Relaxed point defects in WN2 (P6422)

Each is one defect in a periodic cell, named by the atoms that it adds and removes. Nearby atoms may have rearranged, and its site needn't be the most stable one. Unless it was free, the lattice is the bulk crystal's, which may come from another functional.

V in place of one W atom (N36VW17, charge +1), loosely relaxed in r2SCAN:
54
Lattice="8.7116 5.0296 0 0 10.0593 0 0 0 12.7831" pbc="T T T"
V 2.913 9.686 0.007
W 0.033 5.043 0.055
N 3.407 11.443 0.486
N 6.773 6.159 1.027
N 4.638 4.049 1.051
N 1.89 8.825 1.139
N 7.612 9.011 1.051
N 1.129 5.966 1.214
W 4.16 2.526 1.908
W 7.171 7.589 2.137
W 1.401 7.441 2.278
N 5.576 11.978 2.945
N 2.782 2.935 3.043
N 8.594 7.162 3.234
N 5.686 7.999 3.155
N 8.522 12.777 3.2
N 2.804 7.125 3.434
W 1.385 2.588 4.214
W 6.993 12.378 4.155
W 4.339 7.606 4.36
N 1.023 4.086 5.232
N 6.634 13.849 5.22
N 1.853 1.188 5.319
N 7.374 10.949 5.279
N 3.981 9.105 5.374
N 4.904 6.234 5.462
W 5.906 5.016 6.418
W 8.612 10.05 6.356
W 2.903 10.186 6.413
N 0.898 6.235 7.321
N 1.813 9.105 7.441
N 4.771 4.085 7.537
N 7.15 5.912 7.491
N 7.885 8.81 7.544
N 3.948 11.249 7.509
W 1.478 7.592 8.438
W 4.436 2.606 8.587
W 7.528 7.345 8.612
N 3.03 7.089 9.327
N 6.011 7.748 9.589
N 5.945 12.214 9.56
N 0.152 7.971 9.674
N 0.258 1.933 9.799
N 3.04 2.988 9.752
W 4.412 7.441 10.498
W 7.361 12.615 10.676
W 1.661 2.521 10.858
N 4.685 5.979 11.579
N 3.888 8.837 11.617
N 1.131 4.009 11.752
N 6.9 3.986 11.752
N 7.723 11.178 11.785
N 2.443 11.422 12.253
W 5.771 5.053 12.745

V in place of one W atom (N36VW17, charge +3), loosely relaxed in r2SCAN:
54
Lattice="8.7116 5.0296 0 0 10.0593 0 0 0 12.7831" pbc="T T T"
W 5.793 4.966 0.173
N 3.984 10.279 0.292
N 1.592 8.679 0.53
N 4.752 3.606 1.035
N 7.485 8.806 1.007
N 0.979 5.814 1.129
N 6.801 5.866 1.381
W 1.327 7.449 1.925
W 4.4 12.173 2.006
W 7.211 7.492 2.271
N 2.831 7.333 2.979
N 8.607 12.977 3.012
N 2.976 2.524 3.058
N 5.785 11.951 3.136
N 5.754 7.978 3.286
N 8.693 7.352 3.37
W 4.202 7.574 4.219
W 7.275 12.564 4.211
W 1.538 2.603 4.323
N 6.745 3.997 5.147
N 4.515 6.042 5.213
N 1.332 4.127 5.379
N 3.75 8.968 5.352
N 8.002 11.347 5.411
N 1.766 1.188 5.477
W 5.715 5.1 6.254
W 0.325 5.231 6.51
W 2.854 10.127 6.479
N 6.725 6.344 7.218
N 4.772 4.037 7.436
N 7.856 9.168 7.435
N 4.065 11.16 7.416
N 1.875 9.13 7.727
N 1.35 6.254 7.752
W 7.231 7.685 8.362
W 4.365 2.574 8.498
W 1.574 7.738 8.859
N 8.685 7.091 9.305
N 2.856 2.882 9.522
N 5.809 8.043 9.617
N 8.66 13.019 9.627
N 5.77 12.266 9.673
N 2.871 8.001 10.429
W 1.353 2.4 10.488
W 7.221 12.602 10.732
W 4.662 7.894 11.019
N 1.698 10.875 11.41
N 0.878 3.769 11.651
N 6.857 4.038 11.813
N 7.58 11.11 11.77
N 4.899 6.372 11.981
V 2.447 9.427 12.01
N 4.522 9.446 12.37
W 8.596 9.895 12.764

V in place of one W atom (N36VW17, atomic moments summing to 0.9 μB), loosely relaxed in r2SCAN:
54
Lattice="8.7116 5.0296 0 0 10.0593 0 0 0 12.7831" pbc="T T T"
W 0.038 5.04 0.058
N 3.402 11.458 0.497
N 6.765 6.166 1.02
N 4.633 4.054 1.05
N 7.608 9.013 1.059
N 1.124 5.958 1.213
N 1.833 8.812 1.167
W 4.154 2.518 1.891
W 7.163 7.591 2.135
W 1.39 7.445 2.284
N 5.573 11.962 2.938
N 2.767 2.928 3.032
N 8.584 7.156 3.233
N 5.679 7.997 3.158
N 8.496 12.771 3.205
N 2.797 7.131 3.459
W 1.38 2.59 4.203
W 6.974 12.37 4.152
W 4.332 7.613 4.365
N 1.023 4.098 5.214
N 6.614 13.847 5.22
N 1.854 1.197 5.319
N 7.361 10.942 5.288
N 3.985 9.117 5.379
N 4.9 6.239 5.471
W 5.903 5.018 6.422
W 8.615 10.052 6.351
W 2.904 10.197 6.413
N 0.9 6.243 7.313
N 1.808 9.118 7.435
N 7.163 5.903 7.482
N 7.907 8.806 7.543
N 3.948 11.257 7.512
N 4.771 4.096 7.553
W 1.485 7.599 8.433
W 4.44 2.611 8.597
W 7.55 7.335 8.613
N 3.037 7.095 9.302
N 6.04 7.744 9.585
N 5.955 12.216 9.559
N 0.162 7.972 9.675
N 0.262 1.912 9.807
N 3.052 2.988 9.762
W 4.425 7.448 10.488
W 7.371 12.617 10.679
W 1.67 2.511 10.876
N 4.693 5.974 11.578
N 3.945 8.83 11.578
N 1.134 4.004 11.758
N 7.733 11.177 11.782
N 6.905 14.04 11.752
N 2.445 11.448 12.261
W 5.765 5.053 12.741
V 2.901 9.661 12.778

V in place of one W atom (N36VW17, charge +2, atomic moments summing to 0.7 μB), loosely relaxed in r2SCAN:
54
Lattice="8.7116 5.0296 0 0 10.0593 0 0 0 12.7831" pbc="T T T"
V 2.938 9.604 0.028
W 0.014 5.033 0.07
N 3.379 11.419 0.479
N 4.667 4.035 1.027
N 6.774 6.158 1.015
N 1.868 8.784 1.113
N 7.578 9.007 1.052
N 1.099 5.924 1.262
W 4.163 2.558 1.931
W 7.157 7.583 2.142
W 1.378 7.415 2.297
N 2.761 2.978 3.001
N 5.553 12.005 2.971
N 8.586 7.16 3.237
N 5.668 7.981 3.155
N 8.512 12.785 3.214
N 2.782 7.125 3.448
W 1.375 2.601 4.206
W 6.983 12.401 4.176
W 4.324 7.608 4.369
N 1.005 4.089 5.222
N 6.626 13.873 5.23
N 1.866 1.214 5.311
N 7.358 10.972 5.287
N 3.977 9.121 5.362
N 4.879 6.247 5.489
W 8.606 10.069 6.349
W 5.896 5.033 6.431
W 2.913 10.207 6.408
N 0.905 6.256 7.291
N 1.83 9.129 7.446
N 7.155 5.933 7.478
N 7.879 8.839 7.542
N 3.971 11.264 7.503
N 4.774 4.093 7.564
W 1.494 7.599 8.418
W 4.455 2.605 8.596
W 7.525 7.366 8.593
N 3.04 7.076 9.309
N 6.005 7.753 9.57
N 5.962 12.214 9.564
N 0.176 7.956 9.666
N 0.257 1.962 9.784
N 3.061 2.954 9.802
W 4.423 7.405 10.474
W 7.388 12.613 10.672
W 1.645 2.535 10.85
N 4.711 5.933 11.531
N 3.895 8.796 11.623
N 6.958 14.05 11.745
N 1.129 4.007 11.755
N 7.732 11.177 11.798
N 2.461 11.386 12.286
W 5.805 5.045 12.72

V in place of one W atom (N72VW35, charge -1), loosely relaxed in r2SCAN:
108
Lattice="11.6154 0 -6.3915 -5.8077 10.0593 -6.3915 5.8077 10.0593 6.3915" pbc="T T T"
W 7.288 7.577 -10.723
N 5.803 7.967 -9.668
N 5.789 12.199 -9.563
N 8.693 12.928 -9.599
W 4.389 7.565 -8.563
W 7.257 12.576 -8.509
N 4.777 6.107 -7.49
N 10.55 6.06 -7.518
N 4.025 9.027 -7.491
N 9.788 8.996 -7.451
N 1.848 11.114 -7.472
N 10.511 16.138 -7.477
N 6.892 3.972 -7.445
N -1.866 9.014 -7.423
N 7.628 11.113 -7.443
N 6.911 14.055 -7.447
W 5.806 5.036 -6.398
V -2.901 10.059 -6.393
W 2.938 10.059 -6.419
W 8.722 10.063 -6.389
W 5.813 15.097 -6.388
N -3.928 9.007 -5.366
N 9.761 1.057 -5.308
N 4.715 3.986 -5.344
N 10.534 3.975 -5.336
N 1.093 6.082 -5.304
N 6.874 6.087 -5.32
N 1.889 8.984 -5.346
N 7.661 9.002 -5.313
N -1.884 11.099 -5.342
N 4.012 11.111 -5.349
N 9.787 11.14 -5.335
N 4.737 14.024 -5.343
N 10.579 14.05 -5.31
N 6.834 16.166 -5.287
W 4.36 2.516 -4.273
W 10.158 2.525 -4.26
W 1.479 7.549 -4.259
W 7.265 7.543 -4.258
W 13.056 7.542 -4.28
W -1.472 12.515 -4.292
W 4.358 12.569 -4.277
W 10.17 12.594 -4.261
W 7.231 17.622 -4.218
N 5.826 2.139 -3.215
N 2.917 2.876 -3.195
N 8.71 2.938 -3.198
N 2.921 7.145 -3.18
N 8.712 7.132 -3.192
N 14.504 7.148 -3.21
N -2.873 7.188 -3.239
N 5.816 7.938 -3.188
N 11.604 7.942 -3.211
N 0.03 7.966 -3.197
N -0.003 12.099 -3.229
N 5.804 12.19 -3.193
N 11.62 12.189 -3.192
N 2.878 12.945 -3.243
N 14.542 12.938 -3.157
N 8.712 12.989 -3.197
N 8.713 17.228 -3.192
N 2.875 17.245 -3.149
N 5.811 18.025 -3.12
W -1.437 7.551 -2.152
W 1.429 12.545 -2.168
W 1.474 2.458 -2.1
W 7.266 2.525 -2.131
W 4.369 7.542 -2.112
W 10.162 7.545 -2.132
W 7.256 12.594 -2.129
W 13.068 12.567 -2.113
W 4.331 17.635 -2.06
N 6.898 3.983 -1.062
N 10.542 6.089 -1.064
N 3.988 9.01 -1.061
N 9.776 9.01 -1.081
N 15.547 8.993 -1.051
N 1.827 11.113 -1.069
N 7.628 11.136 -1.054
N 1.031 14.019 -1.124
N 6.859 14.057 -1.084
N 1.885 1.045 -1.043
N 1.074 3.93 -1.036
N 4.736 6.091 -1.035
N 13.402 11.109 -1.036
N 4.698 16.174 -0.966
W -0.004 5.018 -0.024
W 5.812 5.018 0.02
W 2.904 10.064 -0.002
W 8.704 10.062 -0.005
W 14.488 10.058 0.024
W 0.005 15.099 -0.035
W 5.804 15.096 0.032
N 4.744 3.92 1.029
N 1.06 6.092 1.041
N 1.102 16.18 0.968
N 6.864 6.06 1.13
N 1.827 9 1.052
N 7.647 8.985 1.053
N 13.413 9.018 1.097
N 3.974 11.108 1.076
N 9.785 11.112 1.059
N 4.789 14.006 1.118
W 7.248 7.549 2.153
W 4.382 12.54 2.169
N 5.779 7.965 3.194
N 5.81 12.094 3.236
W 4.332 7.55 4.259
